Relaxed structures from a DFT study of interstitial H in amorphous Ga2O3

They can include metastable forms and reference structures, such as a clean host or a free molecule. Learned potentials proposed many of the starting structures, and made any amorphous part.

A periodic cell (72 Ga, 1 H and 108 O atoms, charge -1), relaxed in HSE06:
181
Lattice="12.7443 0 0 0 12.7443 0 0 0 12.7443" pbc="T T T"
O 3.437 11.145 0.235
Ga 7.871 12.101 0.265
O 4.115 3.821 0.375
O 0.947 12.421 0.533
O 8.904 10.566 0.61
O 7.45 5.377 0.719
Ga 7.991 7.092 0.718
Ga 1.679 10.721 0.677
O 6.213 11.293 0.722
O 9.678 7.867 0.751
Ga 11.816 12.32 0.787
O 1.606 5.35 0.872
O 4.987 6.308 0.929
Ga 5.753 4.526 1.1
Ga 5.949 9.51 1.131
Ga 2.131 1.13 1.24
O 1.042 2.631 1.216
Ga 8.568 3.94 1.169
O 12.566 7.45 1.349
Ga 11.922 2.756 1.379
O 6.816 3.019 1.491
O 8.296 0.568 1.561
Ga 2.604 3.911 1.603
O 10.011 5.281 1.556
O 11.558 10.683 1.572
Ga 4.533 11.791 1.652
O 11.249 1.009 1.76
O 7.005 8.237 1.838
Ga 10.806 7.013 1.92
O 2.99 7.648 2.132
Ga 1.404 6.664 2.194
O 1.464 9.889 2.302
Ga 9.716 10.36 2.292
Ga 6.909 1.468 2.45
O 3.197 2.36 2.36
O 4.656 10.095 2.43
O 5.341 0.451 2.454
O 9.377 3.07 2.579
O 2.778 12.597 2.588
Ga 4.435 6.483 2.731
Ga 9.595 1.204 2.978
O 12.02 3.714 3.05
O 5.575 4.973 2.982
O 2.939 5.217 3.02
O 10.697 8.905 3.028
Ga 3.092 9.263 2.978
Ga 12.442 9.943 3.111
Ga 10.345 4.583 3.321
Ga 4.143 1.387 3.51
O 8.066 10.087 3.475
O 9.982 11.891 3.529
O 10.861 6.426 3.646
Ga 7.014 8.551 3.801
O 0.082 11.619 3.825
O 5.297 7.728 3.899
O 7.908 1.149 3.981
O 0.89 6.528 3.977
Ga 1.696 12.566 4.187
O 5.65 2.205 4.293
O 8.306 7.288 4.29
O 10.756 1.641 4.414
Ga 11.587 0.03 4.55
Ga 12.611 2.78 4.545
Ga 5.593 4.008 4.506
Ga 10.077 7.954 4.602
O 3.021 9.09 4.74
O 0.475 1.08 4.81
Ga 2.194 5.357 4.769
O 12.631 9.178 4.874
Ga 8.936 11.059 4.855
O 3.096 1.218 5.012
O 1.603 3.602 5.026
O 9.384 4.546 5.04
Ga 6.824 0.928 5.446
Ga 0.019 7.261 5.446
O 2.566 11.544 5.422
Ga 8.13 5.861 5.491
O 9.922 9.634 5.498
O 3.258 6.666 5.613
Ga 4.489 8.159 5.606
O 4.178 4.172 5.728
O 6.622 4.898 5.733
O 6.387 9.313 5.752
O 5.402 12.372 5.819
O 7.894 12.037 5.983
Ga 2.966 2.799 6.127
O 11.907 3.561 6.101
O 11.012 7.083 6.059
Ga 1.957 9.871 6.099
O 10.952 11.972 6.161
Ga 11.604 10.136 6.279
Ga 3.681 12.735 6.423
Ga 10.111 3.609 6.461
O 0.991 5.761 6.517
Ga 6.473 11.001 6.567
O 5.593 7.158 6.819
O 6.935 1.994 6.949
O 8.417 6.973 6.95
O 0.994 8.194 6.857
Ga 5.148 5.335 6.99
O 0.526 10.768 7.056
O 9.747 2.005 7.226
O 3.434 9.182 7.166
O 4.013 1.674 7.287
Ga 0.443 4.19 7.253
Ga 2.385 6.918 7.263
Ga 7.081 8.229 7.294
Ga 10.665 0.386 7.557
O 1.995 3.269 7.694
Ga 10.177 6.781 7.745
O 11.176 9.101 7.786
O 9.78 4.84 7.871
O 8.116 9.918 7.879
O 3.622 5.697 8.021
O 2.836 11.942 7.996
O 12.416 0.711 8.191
O 5.638 10.789 8.223
Ga 8.148 1.515 8.28
Ga 5.421 2.274 8.275
Ga 0.945 11.996 8.35
O 5.738 4.144 8.42
Ga 12.685 8.19 8.442
Ga 3.839 10.411 8.479
O 11.894 6.525 8.681
O 9.265 0.119 8.767
O 12.447 3.828 8.924
Ga 9.765 9.709 8.897
O 6.414 0.944 9.143
O 2.05 7.349 9.119
O 6.637 8.271 9.183
O 9.55 7.755 9.272
O 10.932 11.191 9.422
Ga 12.468 2.047 9.528
Ga 2.563 3.148 9.459
Ga 9.118 4.352 9.524
Ga 7.032 10.097 9.488
O 8.236 2.758 9.686
O 0.456 9.34 9.743
Ga 3.401 6.196 9.751
O 7.77 5.552 9.945
O 4.184 2.473 9.982
O 1.465 1.792 10.09
Ga 6.11 4.768 10.132
Ga 12.018 5.331 10.123
Ga 7.954 7.364 10.092
O 3.488 9.607 10.127
O 0.998 11.874 10.232
O 2.512 4.734 10.439
Ga 5.644 0.035 10.485
O 8.716 10.086 10.458
O 3.895 12.198 10.5
Ga 10.034 12.651 10.516
O 10.999 1.709 10.576
O 5.047 6.232 10.63
Ga 1.966 8.631 10.56
Ga 12.186 10.684 10.708
O 10.444 4.598 10.77
O 6.128 11.014 10.828
Ga 2.313 0.33 10.927
O 0.118 6.739 11.28
Ga 7.545 2.136 11.417
O 0.258 4.201 11.437
O 8.422 0.279 11.463
O 6.199 3.587 11.49
Ga 4.41 10.513 11.471
O 2.771 7.159 11.58
O 11.176 9.22 11.616
Ga 1.54 5.599 11.814
O 7.865 7.964 11.816
O 11.278 11.995 11.811
O 5.959 1.141 11.943
Ga 4.565 2.485 11.874
Ga 10.687 3.024 11.94
Ga 9.346 9.254 12.068
Ga 4.529 7.178 12.19
O 1.131 9.439 12.19
H 12.556 4.129 12.29
O 3.07 1.267 12.367
O 8.89 2.98 12.36
Ga 12.45 8.178 12.391
O 5.012 8.929 12.391

A periodic cell (72 Ga, 1 H and 108 O atoms, charge -1), relaxed in r2SCAN:
181
Lattice="12.7443 0 0 0 12.7443 0 0 0 12.7443" pbc="T T T"
O 3.411 11.129 0.22
Ga 7.86 12.146 0.262
O 4.119 3.777 0.448
O 8.855 10.593 0.518
O 0.886 12.403 0.598
Ga 1.654 10.715 0.675
O 6.178 11.357 0.707
O 1.587 5.289 0.835
O 10.206 5.589 0.756
Ga 8.021 7.173 0.813
O 7.517 5.447 0.941
O 5.007 6.313 0.914
Ga 11.742 12.283 0.858
O 1.045 2.63 1.14
Ga 8.547 3.922 1.079
Ga 5.762 4.545 1.093
O 9.591 8.183 1.118
Ga 5.919 9.572 1.122
Ga 2.089 1.114 1.274
Ga 11.92 2.798 1.333
O 12.632 7.444 1.286
O 6.841 3.033 1.449
O 8.302 0.616 1.559
Ga 2.588 3.89 1.621
O 11.452 10.622 1.63
Ga 4.484 11.84 1.644
O 11.24 1.03 1.775
Ga 10.903 7.034 1.851
O 6.93 8.281 1.856
O 3.011 7.672 2.062
Ga 9.697 9.914 2.099
Ga 1.442 6.646 2.153
O 1.449 9.895 2.307
O 5.339 0.502 2.437
Ga 6.914 1.504 2.444
O 4.65 10.142 2.442
O 3.081 2.369 2.485
O 9.472 3.232 2.477
O 2.797 12.591 2.601
Ga 4.435 6.495 2.715
Ga 9.636 1.188 2.967
O 12.095 3.757 3.03
O 5.506 4.943 2.985
O 2.866 5.277 3.002
Ga 3.089 9.275 2.954
O 10.937 8.748 3.153
Ga 12.468 10.003 3.163
O 10.516 6.206 3.397
O 8.236 10.013 3.395
Ga 4.147 1.401 3.535
Ga 10.393 4.398 3.567
O 10.05 12.082 3.611
Ga 6.993 8.575 3.818
O 0.082 11.731 3.755
O 0.833 6.581 3.944
O 5.282 7.721 3.897
O 7.96 1.329 3.965
Ga 1.697 12.598 4.227
O 5.647 2.223 4.317
O 8.278 7.299 4.292
O 10.802 1.792 4.388
Ga 12.637 2.78 4.528
Ga 5.576 4.031 4.544
Ga 11.568 0.103 4.592
Ga 10.038 7.944 4.604
O 2.998 9.061 4.712
Ga 2.152 5.398 4.782
Ga 9.028 11.089 4.765
O 0.482 1.095 4.943
O 3.097 1.214 5.041
O 0.049 9.332 4.955
O 1.608 3.617 5.056
O 9.329 4.471 5.134
Ga 6.868 0.967 5.417
O 2.574 11.533 5.428
Ga 8.122 5.858 5.499
Ga 0.069 7.338 5.455
O 9.983 9.666 5.475
O 3.293 6.644 5.64
Ga 4.469 8.168 5.593
O 6.427 9.34 5.655
O 4.177 4.18 5.783
O 6.59 4.95 5.757
O 5.423 12.407 5.8
O 11.035 7.039 5.918
O 7.917 12.052 5.867
O 11.883 3.708 5.986
Ga 1.887 9.868 6.043
Ga 2.975 2.802 6.153
O 10.999 12.011 6.218
Ga 11.636 10.189 6.331
Ga 3.701 12.736 6.441
O 1.03 5.794 6.488
Ga 6.515 11.023 6.5
Ga 10.146 3.606 6.567
O 5.597 7.212 6.831
O 6.994 2.028 6.926
O 8.455 7.029 6.907
O 1.012 8.204 6.867
Ga 5.109 5.385 7.04
O 3.417 9.147 7.136
O 0.548 10.783 7.148
Ga 0.465 4.196 7.164
O 4.024 1.685 7.32
O 9.805 1.982 7.278
Ga 2.425 6.953 7.299
Ga 7.096 8.257 7.284
Ga 10.742 0.375 7.662
O 2.011 3.308 7.712
Ga 10.196 6.833 7.702
O 11.191 9.031 7.755
O 8.129 9.932 7.818
O 9.72 4.885 7.877
O 2.876 11.964 8.015
O 3.619 5.763 8.146
O 5.656 10.764 8.147
Ga 5.482 2.29 8.23
O 12.471 0.743 8.277
Ga 8.178 1.494 8.281
O 5.735 4.156 8.417
Ga 3.853 10.399 8.414
Ga 0.981 12.036 8.408
Ga 0 8.146 8.474
O 11.884 6.505 8.582
O 12.283 3.778 8.71
O 9.275 0.092 8.801
Ga 9.797 9.719 8.861
O 6.419 0.9 9.069
O 1.903 7.351 9.118
O 6.652 8.297 9.195
O 9.553 7.771 9.254
Ga 7.037 10.133 9.435
O 10.985 11.185 9.412
Ga 2.621 3.127 9.455
Ga 9.017 4.388 9.515
Ga 12.514 2.144 9.618
O 8.176 2.768 9.666
O 0.42 9.316 9.791
O 7.667 5.579 9.922
Ga 3.219 6.191 9.908
O 4.255 2.54 10.028
Ga 11.923 5.237 9.959
O 1.537 1.76 10.072
Ga 7.965 7.364 10.081
O 3.513 9.647 10.078
Ga 6.014 4.771 10.158
O 1.042 11.844 10.296
O 8.721 10.127 10.388
Ga 5.685 0.065 10.476
O 2.367 4.66 10.513
Ga 2.001 8.693 10.55
O 3.936 12.235 10.523
O 11.006 1.718 10.598
Ga 10.065 12.706 10.555
O 10.317 4.745 10.742
O 4.951 6.196 10.677
Ga 12.202 10.676 10.746
O 6.161 11.034 10.801
Ga 2.339 0.32 10.974
O 12.658 3.875 11.19
O 0.014 6.525 11.286
Ga 7.595 2.177 11.433
Ga 4.429 10.542 11.446
O 8.429 0.32 11.464
O 2.754 7.262 11.536
O 6.227 3.666 11.59
O 11.162 9.142 11.632
O 8.072 7.893 11.84
O 6.001 1.175 11.932
Ga 4.589 2.488 11.921
Ga 10.889 3.16 11.913
Ga 1.118 5.097 11.851
O 11.248 11.944 11.852
Ga 9.341 9.335 11.97
Ga 4.465 7.211 12.206
O 1.088 9.463 12.173
O 8.976 3.042 12.292
Ga 12.513 8.079 12.284
O 3.099 1.237 12.432
O 5.058 8.953 12.355
H 10.323 5.634 12.537

A periodic cell (72 Ga, 1 H and 108 O atoms, charge -1), relaxed in HSE06:
181
Lattice="12.7443 0 0 0 12.7443 0 0 0 12.7443" pbc="T T T"
O 3.417 11.133 0.223
Ga 7.869 12.139 0.266
O 4.129 3.783 0.437
O 8.859 10.583 0.512
O 0.887 12.395 0.616
Ga 1.66 10.714 0.675
O 6.185 11.345 0.707
O 1.595 5.282 0.829
O 10.189 5.6 0.751
Ga 8.026 7.16 0.812
O 7.508 5.439 0.949
O 4.997 6.316 0.92
Ga 11.744 12.284 0.867
Ga 8.526 3.904 1.074
Ga 5.752 4.548 1.117
O 9.588 8.174 1.127
Ga 5.914 9.562 1.115
O 1.049 2.624 1.18
Ga 2.099 1.113 1.27
Ga 11.924 2.793 1.342
O 12.628 7.425 1.28
O 6.825 3.03 1.458
O 8.296 0.61 1.562
Ga 2.596 3.886 1.617
Ga 4.495 11.83 1.648
O 11.439 10.634 1.651
O 11.232 1.032 1.775
O 6.935 8.28 1.848
Ga 10.902 7.028 1.853
O 2.995 7.663 2.085
Ga 9.698 9.895 2.09
Ga 1.435 6.631 2.155
O 1.448 9.898 2.308
Ga 6.907 1.493 2.441
O 4.641 10.129 2.427
O 5.343 0.481 2.457
O 3.123 2.364 2.452
O 9.453 3.236 2.478
O 2.796 12.599 2.607
Ga 4.423 6.496 2.717
Ga 9.63 1.194 2.975
O 12.079 3.756 3.036
O 5.487 4.943 2.994
O 2.853 5.271 3.001
Ga 3.082 9.271 2.958
O 10.946 8.743 3.152
Ga 12.467 10.005 3.168
O 10.509 6.204 3.394
O 8.25 9.999 3.39
Ga 4.145 1.395 3.536
Ga 10.38 4.399 3.559
O 10.042 12.102 3.626
Ga 6.998 8.564 3.811
O 0.077 11.725 3.769
O 0.827 6.581 3.948
O 5.282 7.719 3.889
O 7.945 1.327 3.962
Ga 1.691 12.597 4.22
O 5.64 2.222 4.32
O 8.285 7.304 4.304
O 10.799 1.798 4.389
Ga 12.632 2.789 4.53
Ga 5.577 4.027 4.548
Ga 11.565 0.111 4.587
Ga 10.042 7.956 4.605
O 3.019 9.089 4.718
Ga 2.141 5.405 4.781
Ga 9.026 11.086 4.754
O 0.48 1.105 4.902
O 3.096 1.225 5.042
O 0.054 9.332 4.96
O 1.607 3.628 5.069
O 9.34 4.478 5.14
Ga 6.862 0.959 5.414
O 2.558 11.549 5.435
Ga 8.126 5.857 5.5
Ga 0.071 7.345 5.459
O 9.998 9.681 5.464
O 3.276 6.656 5.632
Ga 4.47 8.162 5.585
O 6.428 9.331 5.649
O 4.184 4.188 5.786
O 6.597 4.948 5.75
O 7.9 12.033 5.847
O 5.415 12.404 5.8
O 11.036 7.055 5.92
O 11.893 3.695 6.002
Ga 1.893 9.875 6.049
Ga 2.984 2.811 6.154
O 11.021 12.023 6.223
Ga 11.645 10.198 6.332
Ga 3.696 0 6.437
O 1.028 5.801 6.494
Ga 6.5 11.013 6.486
Ga 10.155 3.612 6.567
O 5.599 7.207 6.815
O 6.992 2.002 6.931
O 8.455 7.022 6.908
O 1.008 8.207 6.871
Ga 5.113 5.385 7.04
O 3.411 9.148 7.137
Ga 0.479 4.196 7.163
O 0.555 10.779 7.16
O 4.03 1.688 7.314
O 9.805 1.991 7.273
Ga 2.424 6.963 7.297
Ga 7.098 8.252 7.278
Ga 10.746 0.395 7.652
O 2.024 3.315 7.713
Ga 10.198 6.828 7.701
O 11.192 9.052 7.758
O 8.123 9.922 7.819
O 9.733 4.885 7.881
O 2.878 11.964 8.011
O 3.627 5.785 8.14
O 5.653 10.752 8.135
Ga 5.483 2.288 8.232
O 12.47 0.741 8.284
Ga 8.184 1.498 8.282
O 5.73 4.153 8.415
Ga 3.851 10.399 8.41
Ga 0.985 12.039 8.409
Ga 12.737 8.158 8.473
O 11.88 6.517 8.593
O 12.307 3.788 8.718
O 9.294 0.11 8.801
Ga 9.787 9.715 8.859
O 6.423 0.918 9.089
O 1.911 7.362 9.116
O 9.554 7.771 9.242
O 6.657 8.285 9.186
Ga 7.026 10.119 9.427
O 10.96 11.176 9.441
Ga 2.616 3.133 9.46
Ga 9.022 4.391 9.516
Ga 12.514 2.149 9.619
O 8.192 2.77 9.661
O 0.408 9.304 9.812
O 7.672 5.581 9.914
Ga 3.221 6.196 9.902
O 4.245 2.542 10.027
Ga 11.927 5.242 9.962
O 1.533 1.766 10.066
Ga 7.973 7.365 10.076
O 3.501 9.663 10.077
Ga 6.022 4.773 10.152
O 1.041 11.848 10.292
O 8.701 10.095 10.384
Ga 5.681 0.064 10.478
O 2.362 4.67 10.503
Ga 2.002 8.693 10.548
O 3.933 12.24 10.529
O 11.016 1.721 10.604
Ga 10.075 12.711 10.559
O 10.323 4.742 10.739
O 4.95 6.184 10.677
Ga 12.194 10.676 10.751
O 6.146 11.031 10.782
Ga 2.341 0.328 10.962
O 12.659 3.886 11.195
O 0.022 6.529 11.286
Ga 7.596 2.172 11.418
Ga 4.425 10.543 11.444
O 8.436 0.312 11.468
O 2.766 7.266 11.525
O 6.234 3.649 11.561
O 11.163 9.145 11.654
Ga 1.121 5.103 11.848
O 8.092 7.872 11.84
O 6.001 1.174 11.928
Ga 4.597 2.492 11.913
Ga 10.888 3.162 11.914
O 11.262 11.953 11.859
Ga 9.339 9.327 11.966
Ga 4.47 7.204 12.2
O 1.098 9.455 12.183
O 8.969 3.038 12.289
Ga 12.519 8.079 12.284
O 5.055 8.949 12.349
O 3.086 1.246 12.42
H 10.321 5.633 12.539

A periodic cell (72 Ga and 108 O atoms), relaxed in r2SCAN:
180
Lattice="12.7443 0 0 0 12.7443 0 0 0 12.7443" pbc="T T T"
O 3.307 11.189 0.199
Ga 7.709 12.102 0.318
O 0.761 12.324 0.444
O 8.804 10.566 0.517
O 10.522 5.049 0.638
O 6.012 11.362 0.636
O 4.304 3.696 0.675
Ga 7.996 7.302 0.734
Ga 1.576 10.691 0.665
Ga 11.623 12.247 0.665
O 5.073 6.296 0.839
O 7.731 5.544 0.913
Ga 6.02 4.589 0.986
O 1.661 5.291 0.977
Ga 8.82 4.067 1.148
O 9.691 8.017 1.053
O 0.127 2.113 1.164
O 12.573 7.403 1.201
Ga 5.802 9.604 1.158
Ga 1.669 1.186 1.275
O 10.558 0.773 1.418
O 7.1 3.08 1.43
Ga 10.888 6.62 1.517
O 11.477 10.587 1.479
Ga 4.34 11.933 1.6
O 7.873 0.368 1.803
Ga 2.887 4.132 1.768
O 6.883 8.314 1.803
O 3.052 7.673 2.043
Ga 9.746 9.844 2.05
Ga 1.397 6.81 2.11
O 5.051 0.751 2.172
Ga 11.446 2.286 2.249
O 1.418 9.864 2.308
O 4.555 10.246 2.443
Ga 6.695 1.668 2.544
O 2.511 2.517 2.468
O 9.767 3.295 2.499
O 2.602 12.732 2.575
Ga 4.606 6.54 2.662
Ga 9.33 0.653 2.949
O 5.832 5.104 2.924
Ga 3.07 9.277 2.962
Ga 12.432 10.035 3.133
O 3.229 5.283 3.17
O 10.926 8.891 3.174
Ga 3.863 1.592 3.339
O 10.605 6.254 3.265
O 12.195 3.742 3.37
O 8.224 9.897 3.382
O 10.026 11.793 3.639
Ga 10.532 4.497 3.706
O 0.054 11.76 3.721
Ga 7.052 8.482 3.788
O 10.775 1.523 3.937
O 5.47 2.422 3.932
O 0.96 6.587 3.914
O 5.315 7.783 3.868
O 7.874 1.387 4.028
Ga 1.661 12.621 4.243
O 8.335 7.208 4.274
Ga 5.628 4.16 4.463
Ga 10.122 7.853 4.489
Ga 11.546 0.028 4.645
O 3.037 9.069 4.72
Ga 0.223 2.864 4.76
Ga 2.291 5.471 4.815
Ga 9.019 10.835 4.821
O 0.084 9.334 4.936
O 0.435 1.083 5.033
O 3.125 1.282 5.025
O 1.836 3.673 5.08
O 9.463 4.439 5.204
Ga 0.144 7.339 5.431
O 2.606 11.558 5.387
Ga 7.024 0.811 5.515
Ga 8.207 5.812 5.545
Ga 4.558 8.216 5.597
O 9.986 9.494 5.566
O 3.397 6.691 5.677
O 6.404 9.304 5.667
O 4.31 4.197 5.822
O 6.688 4.893 5.774
O 11.117 6.922 5.804
O 5.498 12.409 5.808
O 7.983 11.934 5.882
Ga 1.915 9.878 6.017
Ga 3.099 2.852 6.237
O 12.016 3.548 6.214
O 10.988 11.948 6.239
Ga 11.665 10.118 6.343
Ga 3.748 0.013 6.374
O 1.114 5.803 6.476
Ga 6.529 10.959 6.525
Ga 10.223 3.51 6.66
O 5.67 7.179 6.826
O 1.076 8.214 6.839
O 7.112 1.991 6.924
O 8.529 7.027 6.911
Ga 5.176 5.383 7.072
O 3.467 9.139 7.145
O 0.59 10.785 7.118
O 4.093 1.672 7.337
O 9.864 1.85 7.318
Ga 2.536 7.04 7.311
Ga 7.142 8.223 7.295
Ga 0.526 4.311 7.351
Ga 10.3 6.892 7.641
O 11.228 8.84 7.686
O 2.081 3.346 7.779
O 9.762 4.865 7.839
O 8.108 9.92 7.756
Ga 10.771 0.077 7.884
O 2.924 11.986 7.976
Ga 5.611 2.296 8.102
O 3.657 5.788 8.172
O 5.658 10.805 8.162
O 12.475 0.736 8.343
Ga 8.265 1.544 8.394
O 5.769 4.119 8.428
Ga 3.863 10.408 8.419
Ga 1.046 12.063 8.359
O 11.977 6.471 8.518
Ga 0.09 8.127 8.47
Ga 9.779 9.664 8.735
O 12.437 3.855 8.93
O 11.071 11.089 8.921
O 9.32 0.182 9.098
O 6.436 0.958 9.088
O 1.938 7.416 9.116
O 9.566 7.779 9.236
O 6.661 8.345 9.192
Ga 8.953 4.469 9.436
Ga 7.029 10.182 9.43
Ga 2.586 3.184 9.566
Ga 12.485 2.127 9.663
O 8.185 2.83 9.771
O 7.578 5.621 9.828
O 0.409 9.337 9.786
Ga 3.189 6.191 9.923
Ga 11.956 5.373 10.018
Ga 7.966 7.374 10.054
O 3.49 9.732 10.104
O 1.5 1.804 10.151
O 4.234 2.805 10.245
Ga 5.96 4.726 10.194
O 1.004 11.849 10.246
O 8.749 10.228 10.267
Ga 5.654 0.18 10.503
Ga 12.08 10.773 10.477
O 2.213 4.743 10.554
O 10.249 4.997 10.591
Ga 2 8.729 10.588
O 3.892 12.372 10.617
O 4.921 6.178 10.673
Ga 9.942 0.469 10.847
O 11.015 2.007 10.756
O 6.146 11.132 10.78
Ga 2.22 0.319 11.069
O 0.037 6.67 11.259
O 12.548 4.075 11.507
O 11.128 9.282 11.521
Ga 4.422 10.63 11.471
O 2.744 7.252 11.551
O 11.127 12.007 11.606
O 8.3 0.497 11.691
Ga 7.544 2.356 11.667
O 6.352 3.867 11.759
O 8.037 8.027 11.777
Ga 9.31 9.457 11.847
Ga 10.779 3.739 11.903
O 5.898 1.303 11.969
Ga 1.104 5.278 11.978
Ga 4.399 2.43 12.074
Ga 4.474 7.238 12.174
Ga 12.432 8.215 12.25
O 1.143 9.38 12.209
O 9.131 3.044 12.394
O 4.997 8.995 12.356
O 2.841 1.352 12.533
